Relaxed structures: amorphous In52Sn25Zr13W10 oxide

A learned potential made each cell by melting and quenching, and DFT then relaxed it at 0 K.

A cell of the glass, with its volume free (In18O64Sn9W3Zr5), relaxed in r2SCAN+rVV10:
99
Lattice="10.8332 0 0 0 10.8332 0 0 0 10.8332" pbc="T T T"
In 4.234 9.785 0.188
O 3.16 5.838 0.523
Sn 8.743 6.409 0.528
O 1.774 7.914 0.483
Sn 5.23 6.492 1.014
O 7.89 9.842 0.961
O 0.412 0.986 1.078
In 0.643 9.572 1.243
O 6.414 2.246 1.306
O 2.647 10.525 1.394
Sn 2.268 1.737 1.501
O 8.922 4.742 1.497
O 9.779 7.808 1.514
O 1.202 3.429 1.578
O 7.028 7.124 1.644
In 8.733 0.786 1.837
O 0.668 5.772 1.835
O 5.443 4.742 1.987
W 2.258 6.723 2.046
O 5.169 10.251 2.021
O 3.979 7.737 2.176
In 7.43 3.827 2.603
In 7.118 8.992 2.718
O 9.256 2.568 2.78
O 10.053 10.108 2.784
Sn 5.509 1.325 2.879
O 3.614 2.266 2.892
O 1.322 8.065 3.042
Zr 10.742 3.926 3.114
O 2.836 5.52 3.263
O 7.258 0.338 3.371
Sn 10.156 7.532 3.479
In 3.594 9.705 3.465
In 4.472 4.276 3.798
O 1.946 0.113 4.013
O 6.144 2.929 4.001
O 10.237 5.651 4.161
O 8.377 8.011 4.2
O 1.184 2.931 4.257
O 7.601 5.277 4.32
O 5.941 8.88 4.493
O 4.612 0.519 4.596
In 10.616 10.685 4.648
O 3.393 8.249 4.952
Zr 2.503 1.728 5.207
O 9.297 3.374 5.284
O 10.711 8.589 5.268
O 4.601 5.715 5.432
In 6.566 10.808 5.413
O 3.935 3.309 5.599
O 8.61 10.367 5.702
W 8.561 4.954 5.79
Zr 5.116 7.611 5.821
In 1.7 7.922 5.988
O 0.659 0.931 6.12
Sn 8.687 8.458 6.25
O 1.438 5.893 6.308
O 9.338 6.554 6.572
O 6.813 1.441 6.837
Zr 3.141 4.934 6.84
In 10.622 2.638 6.863
O 1.813 3.209 6.936
O 7.147 4.59 6.853
O 2.269 9.784 6.926
In 5.612 3.068 7.018
O 6.889 7.631 6.956
O 5.026 9.579 7.002
O 3.59 1.264 7.183
O 9.832 4.414 7.485
O 4.155 6.801 7.736
W 3.756 10.421 7.927
Sn 0.07 5.978 8.02
O 9.485 9.006 8.008
O 1.056 7.745 8.119
O 9.595 1.343 8.183
O 4.155 3.899 8.321
In 0.574 9.796 8.263
Sn 7.657 1.336 8.721
In 2.56 2.523 8.813
In 6.121 6.794 8.766
O 1.891 5.354 8.894
O 7.16 10.288 8.928
O 1.472 0.696 9.027
O 6.475 2.826 9.065
O 2.952 9.314 9.294
O 4.624 0.278 9.407
In 2.802 7.224 9.499
O 0.599 3.101 9.594
O 7.896 7.388 9.813
Zr 8.482 9.323 9.933
Sn 10.619 1.343 10.021
O 10.253 5.951 9.997
O 10.449 9.972 10.218
O 5.968 5.362 10.284
O 4.922 7.864 10.335
O 8.699 1.37 10.6
In 5.326 3.377 10.691
O 3.38 2.507 10.789
In 0.998 4.735 10.782

A cell of the glass, with its volume free (In18O65Sn9W4Zr4), relaxed in r2SCAN+rVV10:
100
Lattice="10.8376 0 0 0 10.8376 0 0 0 10.8376" pbc="T T T"
O 4.747 0.685 0.029
O 8.258 4.09 0.008
Sn 3.094 10.355 0.006
W 0.847 7.893 0.203
O 5.295 4.101 0.483
In 3.446 5.265 0.505
In 6.905 5.56 0.469
O 2.617 8.483 0.462
O 5.046 6.863 0.595
Sn 1.174 2.498 0.66
O 10.81 4.124 0.817
O 1.571 6.264 0.769
O 8.047 7.339 0.777
O 1.723 0.559 1.019
O 6.937 1.323 1.039
O 10.203 1.388 1.002
O 6.335 9.772 1.188
In 8.592 2.658 1.431
O 0.006 8.634 1.587
W 5.454 0.435 2.019
In 8.143 9.02 1.993
O 3.971 10.209 2.048
O 4.77 2.083 2.326
O 1.945 3.383 2.336
In 0.09 0.027 2.528
In 0.676 5.223 2.515
O 6.606 5.441 2.621
O 3.781 5.591 2.642
In 5.139 7.306 2.633
In 5.205 3.974 2.844
O 8.881 10.605 3.016
O 9.566 5.129 3.162
O 8.063 2.692 3.419
O 1.551 6.93 3.509
O 6.899 8.04 3.524
O 5.864 0.105 3.801
O 2.741 0.882 3.798
O 0.067 1.73 3.919
In 8.06 6.335 3.949
Sn 1.98 2.631 4.226
O 4.242 8.469 4.336
O 0.776 9.964 4.389
In 7.763 0.921 4.532
O 3.945 3.547 4.584
O 1.07 4.408 4.604
In 9.564 3.676 4.679
In 2.951 5.619 4.668
O 9.548 7.673 4.846
Zr 3.85 10.514 4.754
Sn 0.704 7.993 4.915
O 5.11 6.215 4.961
O 8.103 5.027 5.564
Sn 10.763 0.663 5.76
W 5.361 7.828 5.832
O 8.922 10.481 5.767
O 6.656 2.124 5.905
O 4.227 1.158 6.136
O 1.498 2.017 6.126
O 9.4 2.165 6.094
O 1.965 6.832 6.16
O 7.115 7.556 6.295
O 5.447 9.68 6.287
Zr 4.895 3.112 6.44
Sn 8.998 8.647 6.601
O 2.86 9.849 6.579
O 3.447 4.9 6.731
O 0.206 8.765 6.697
O 4.473 7.362 7.301
Sn 7.706 5.521 7.477
In 7.879 2.389 7.611
O 0.331 0.35 7.739
O 6.296 4.06 7.667
O 9.044 7 7.833
Sn 4.395 10.777 7.775
W 2.456 5.978 7.869
Sn 1.518 9.517 8.027
O 3.823 2.77 8.13
O 9.041 4.153 8.08
In 1.771 2.334 8.153
O 1.199 4.819 8.384
O 9 9.54 8.398
O 5.876 1.032 8.6
O 1.801 7.576 8.656
O 2.646 0.471 8.958
O 6.935 6.386 9.23
O 3.952 9.323 9.187
O 3.681 5.86 9.271
O 8.31 1.37 9.351
O 6.599 9.013 9.372
In 5.072 7.58 9.465
O 0.298 2.374 9.587
In 10.086 0.359 9.685
Zr 8.437 8.007 9.656
In 10.105 4.508 9.77
O 0.685 9.524 9.916
In 4.704 2.632 9.992
Zr 6.947 0.014 10.165
O 10.332 6.937 10.185
O 2.759 3.34 10.566
O 8.736 9.86 10.83

A cell of the glass, with its volume free (In18O62Sn8W3Zr5), relaxed in r2SCAN+rVV10:
96
Lattice="10.7512 0 0 0 10.7512 0 0 0 10.7512" pbc="T T T"
O 7.172 0.476 0.039
In 9.571 7.353 0.047
In 3.928 5.693 0.072
W 0.84 4.222 0.264
O 7.746 6.124 0.674
O 3.991 7.775 0.878
O 6.61 8.883 0.857
In 5.278 0.103 1.034
O 1.613 5.726 1.046
O 4.399 1.988 1.138
O 9.999 3.969 1.062
W 8.29 10.157 1.464
O 1.253 2.612 1.575
O 5.201 5.41 1.656
O 7.103 3.248 1.899
O 1.643 8.397 1.873
O 9.888 6.681 2.026
In 6.294 7.159 2.042
O 9.192 0.87 2.06
In 8.558 4.843 2.266
Zr 5.101 3.534 2.41
O 3.826 10.302 2.397
O 6.801 0.154 2.508
O 8.639 8.919 2.69
Sn 0.977 6.578 2.783
Sn 3.454 8.412 2.927
O 3.064 3.819 3.016
Sn 7.749 1.862 3.232
W 1.538 2.882 3.381
O 0.406 4.673 3.495
O 7.537 6.272 3.5
O 2.851 6.565 3.518
O 5.324 8.134 3.594
O 2.227 1.324 3.787
O 5.662 1.972 3.907
O 8.446 3.658 4.101
O 5.257 4.547 4.19
In 4.026 0.458 4.325
In 9.047 7.554 4.283
O 10.716 2.337 4.413
O 0.36 7.454 4.485
O 3.013 9.222 4.789
O 8.152 0.927 4.996
In 3.531 5.282 5.022
O 0.14 10.105 5.11
O 1.963 3.787 5.269
In 6.962 5.048 5.265
Zr 10.255 4.232 5.393
In 5.757 8.506 5.609
O 8.972 5.711 5.718
O 7.805 8.345 5.716
Sn 10.03 0.94 5.832
O 5.387 10.524 5.79
In 6.362 1.655 5.942
Sn 1.37 8.722 5.88
O 5.304 6.429 6.08
O 3.722 1.625 6.196
O 2.438 6.856 6.506
O 9.323 2.773 6.626
O 6.405 3.593 6.67
Sn 2.366 2.893 7.061
O 10.733 7.864 7.138
O 0.784 1.651 7.267
O 0.553 4.47 7.288
O 3.657 4.521 7.412
In 8.779 8.351 7.512
O 9.437 10.485 7.507
O 4.729 8.651 7.598
O 2.028 9.777 7.604
Sn 4.111 6.702 7.684
In 3.983 10.714 7.683
O 6.166 1.26 8.082
In 0.985 6.44 8.217
In 5.19 3.176 8.33
Zr 9.983 3.268 8.513
O 7.297 9.413 8.53
In 0.475 0.055 8.711
O 3.414 1.935 8.683
Zr 7.86 0.53 8.952
O 8.523 6.856 8.991
O 8.203 3.877 9.052
O 5.583 6.654 9.204
O 9.619 1.436 9.336
O 2.872 6.838 9.294
Sn 7.187 5.423 9.648
In 5.76 8.674 9.648
O 0.915 2.844 9.726
O 10.744 5.234 9.691
O 0.625 7.981 9.904
O 5.559 4.264 9.989
O 4.214 10.048 9.981
O 1.656 10.709 10.437
In 2.708 1.796 10.697
O 2.794 3.967 10.69
Zr 2.304 8.752 10.689
O 9.199 9.502 10.747

A cell of the glass, with its volume free (In18O65Sn9W4Zr4), relaxed in r2SCAN+rVV10:
100
Lattice="10.8552 0 0 0 10.8552 0 0 0 10.8552" pbc="T T T"
O 4.47 7.858 0.08
Zr 3.73 5.725 0.152
O 10.444 8.06 0.163
O 5.811 0.036 0.368
O 4.695 4.012 0.358
O 1.839 4.562 0.354
O 3.048 10.5 0.38
W 1.304 2.663 0.611
O 8.682 10.504 0.685
In 9.119 3.685 0.807
O 7.265 4.611 0.826
W 2.914 8.696 0.78
O 9.905 5.764 0.986
In 4.197 1.335 1.076
Sn 7.389 0.998 1.381
O 2.407 6.904 1.38
O 7.093 7.715 1.469
In 10.629 10.107 1.474
O 0.777 1.298 1.745
O 2.885 2.835 1.836
O 4.809 5.982 2.046
O 0.115 3.59 2.104
In 1.038 5.466 2.178
O 4.272 9.119 2.23
O 5.836 2.131 2.256
O 8.662 2.284 2.316
O 1.645 9.174 2.257
In 5.971 4.261 2.449
In 8.678 6.667 2.503
Sn 5.572 7.651 2.794
O 9.495 8.556 2.788
O 6.928 10.684 2.976
O 9.884 0.096 3.326
O 3.673 0.828 3.255
O 7.357 5.465 3.543
O 10.634 6.309 3.64
Zr 10.303 2.084 3.663
Sn 2.98 2.808 3.819
Zr 3.123 9.813 3.881
O 2.01 4.753 3.978
O 4.616 3.968 4.105
Sn 8.36 9.779 4.064
In 0.269 8.205 4.218
In 5.694 0.891 4.331
O 4.091 7.71 4.297
O 6.852 8.241 4.287
O 9.633 3.784 4.636
O 1.312 2.2 4.686
O 1.419 9.755 4.906
In 3.291 5.98 5.124
O 4.552 10.206 5.25
O 6.685 2.529 5.329
In 7.897 4.74 5.45
In 0.101 5.164 5.527
O 9.59 8.918 5.454
O 9.784 1.195 5.611
O 7.316 10.678 5.633
O 3.87 1.974 5.704
O 5.855 5.421 6.019
O 1.424 6.768 6.031
In 5.504 8.58 5.953
Sn 5.077 3.512 6.176
O 9.196 6.122 6.324
Sn 8.059 1.485 6.604
O 3.265 4.418 6.573
In 0.112 10.458 6.552
In 2.02 2.629 6.736
O 3.942 7.359 6.912
In 8.634 7.906 7.144
O 8.242 3.471 7.19
O 0.462 3.927 7.276
O 6.541 7.68 7.492
O 1.59 9.247 7.638
O 1.27 1.018 7.657
O 6.414 1.132 7.826
Sn 5.171 6.052 7.895
O 9.575 9.541 7.903
Sn 2.081 7.388 7.959
O 5.492 3.989 8.135
O 9.251 1.392 8.294
Sn 9.841 3.315 8.44
O 4.193 10.366 8.701
O 0.359 6.564 8.816
O 3.283 6.069 8.995
In 1.996 10.665 9.211
W 5.667 0.309 9.258
O 6.965 9.781 9.314
O 8.451 7.367 9.391
O 9.187 4.801 9.615
In 9.219 10.607 9.576
O 5.865 5.991 9.783
O 4.996 1.926 9.901
O 2.148 8.406 10.027
Zr 6.271 3.715 10.054
W 9.951 6.645 10.094
O 2.318 1.914 10.214
O 10.64 2.789 10.339
In 6.57 7.958 10.333
O 0.287 10.62 10.356
O 7.62 2.211 10.54

A cell of the glass, with its volume free (In18O64Sn9W3Zr5), relaxed in r2SCAN+rVV10:
99
Lattice="10.9016 0 0 0 10.9016 0 0 0 10.9016" pbc="T T T"
O 0.961 3.905 0.055
O 5.818 2.554 0.207
O 3.738 5.665 0.183
Zr 8.891 8.633 0.241
In 7.86 1.494 0.409
O 1.226 6.714 0.624
O 7.505 7.208 0.7
O 9.687 5.084 0.852
O 7.647 10.228 0.874
O 4.821 10.576 0.94
O 2.291 0.897 1.217
Sn 2.637 4.284 1.203
O 9.893 1.301 1.343
Sn 7.781 5.406 1.432
O 2.93 8.384 1.386
In 4.573 6.942 1.655
In 10.311 3.321 1.835
O 7.897 3.383 1.774
O 0.491 10.012 1.757
O 9.769 8.063 2.002
O 6.571 1.388 2.227
O 4.061 3.008 2.201
O 5.853 5.018 2.181
Zr 1.01 8.029 2.194
W 5.858 3.081 2.355
In 3.101 10.306 2.42
In 6.386 10.191 2.587
O 1.273 3.814 2.719
O 3.137 5.675 2.762
O 5.758 8.148 2.753
In 10.153 0.144 3.18
O 8.065 5.911 3.429
O 0.503 6.682 3.661
O 4.702 10.687 3.705
O 2.026 9.035 3.834
O 9.916 2.383 3.899
O 8.052 0.16 3.998
O 6.213 3.098 4.13
In 9.452 7.39 4.06
Sn 1.803 5.234 4.164
In 6.334 6.848 4.276
O 0.887 0.583 4.549
O 7.689 8.381 4.733
O 10.123 9.429 4.706
In 7.993 2.25 4.75
O 2.676 2.849 5.133
Sn 0.606 2.424 5.27
O 0.424 4.405 5.38
O 4.742 7.648 5.364
In 4.69 9.694 5.458
Sn 1.108 9.648 5.572
Sn 8.148 9.981 5.779
O 4.762 4.541 5.934
O 2.487 5.924 5.911
O 9.595 6.433 6.121
O 4.882 1.48 6.229
O 8.379 3.723 6.227
O 6.77 6.113 6.227
O 2.941 10.244 6.305
W 3.963 3.079 6.443
O 7.989 1.142 6.555
O 0.766 7.974 6.726
O 6.297 10.097 6.717
W 8.272 5.4 6.803
In 0.748 5.875 7.046
In 4.095 6.617 6.996
O 0.058 2.107 7.12
O 9.153 9.789 7.435
O 0.81 10.438 7.558
O 2.788 3.47 7.75
Sn 6.229 1.04 7.76
In 9.566 0.832 8.158
O 5.407 2.908 8.154
O 3.534 8.315 8.299
Zr 2.745 10.25 8.337
In 10.692 8.737 8.421
O 10.724 4.616 8.481
O 8.173 5.632 8.54
O 5.023 5.757 8.602
In 1.093 2.894 8.91
O 4.768 0.142 8.998
O 1.658 6.395 8.978
O 7.624 1.005 9.256
O 7.447 8.692 9.435
O 2.17 1.021 9.47
In 6.617 6.812 9.581
O 10.485 1.721 9.801
Sn 5.124 4.094 9.795
O 9.935 7.352 9.798
O 1.761 9.36 9.965
O 10.043 10.016 10.08
Sn 0.06 5.666 10.226
Zr 2.852 7.545 10.17
In 5.899 9.721 10.28
O 3.384 3.273 10.408
O 6.732 4.968 10.557
O 4.934 7.866 10.572
In 3.95 1.317 10.843
Zr 0.658 0.272 10.891

A cell of the glass, with its volume free (In18O63Sn8W4Zr4), relaxed in r2SCAN+rVV10:
97
Lattice="11.0605 0 0 0 11.0605 0 0 0 11.0605" pbc="T T T"
O 4.182 1.287 0.068
O 1.287 1.91 0.098
O 8.264 3.504 0.149
Sn 4.779 10.248 0.294
O 6.566 0.168 0.408
O 10.839 4.747 0.396
O 9.091 0.746 0.637
O 2.56 5.352 0.581
W 11.048 0.72 0.692
O 8.17 6.159 0.761
O 5.211 6.114 0.942
In 6.668 4.643 1.194
O 0.51 7.474 1.297
O 5.875 8.871 1.377
O 6.215 2.593 1.462
In 1.113 3.609 1.578
In 1.802 9.023 1.586
O 10.541 2.189 1.825
Sn 8.488 2.362 1.88
O 0.832 10.793 1.88
In 9.47 7.278 2.043
O 9.35 9.268 2.038
Sn 4.469 1.749 2.142
In 7.582 10.157 2.1
O 4.078 10.796 2.154
O 3.143 3.236 2.342
In 3.779 5.96 2.387
O 3.259 7.972 2.481
O 8.657 3.982 2.997
O 7.853 0.97 3.168
O 5.912 4.85 3.26
O 7.569 7.204 3.367
In 4.718 9.085 3.415
O 0.671 3.838 3.603
O 10.35 6.322 3.637
O 1.095 9.042 3.803
O 1.968 1.026 3.884
O 6.481 9.975 3.955
O 4.887 1.715 4.08
O 2.692 5.627 4.064
W 6.647 6.084 4.346
O 5.021 7.143 4.291
In 2.584 3.382 4.426
Sn 9.986 4.462 4.482
In 1.088 6.879 4.463
Sn 6.477 0.754 4.721
W 1.787 10.524 4.681
O 3.439 9.95 5.014
O 8.114 5.274 5.254
O 4.213 4.187 5.63
O 7.345 1.858 6.021
O 9.903 3.102 5.979
O 0.203 5.374 5.968
In 3.928 6.327 6.087
O 0.756 10.753 6.093
O 6.107 6.32 6.219
O 2.132 2.65 6.314
O 2.011 7.187 6.358
O 5.752 10.715 6.473
O 9.504 7.153 7.22
In 7.781 5.848 7.29
Zr 8.603 2.296 7.431
In 0.491 3.333 7.399
Sn 3.719 3.42 7.402
O 4.088 8.493 7.358
Zr 0.406 6.611 7.634
O 7.038 8.511 7.741
W 5.561 9.473 7.716
O 4.082 5.329 8.018
In 0.111 10.762 8.101
O 10.429 1.68 8.182
O 0.49 8.641 8.239
O 8.308 4.085 8.311
O 9.149 10.167 8.297
O 4.594 2.013 8.465
O 2.185 10.908 8.557
O 10.89 4.889 8.685
O 2.225 3.397 8.844
Sn 9.05 8.233 8.857
In 2.523 8.853 8.888
O 7.495 1.515 9.012
O 7.826 6.465 9.292
O 2.1 6.748 9.317
O 5.292 10.296 9.299
In 2.75 1.515 9.578
O 4.936 7.474 9.759
O 10.274 6.942 9.923
Zr 4.1 5.715 10.015
In 8.155 10.943 10.026
Zr 9.177 4.984 10.068
In 5.948 2.24 10.161
O 5.478 4.244 10.307
O 10.986 10.728 10.314
O 8.067 8.921 10.464
Sn 0.901 6.269 10.853
O 2.979 9.428 10.899
In 6.641 7.475 10.986
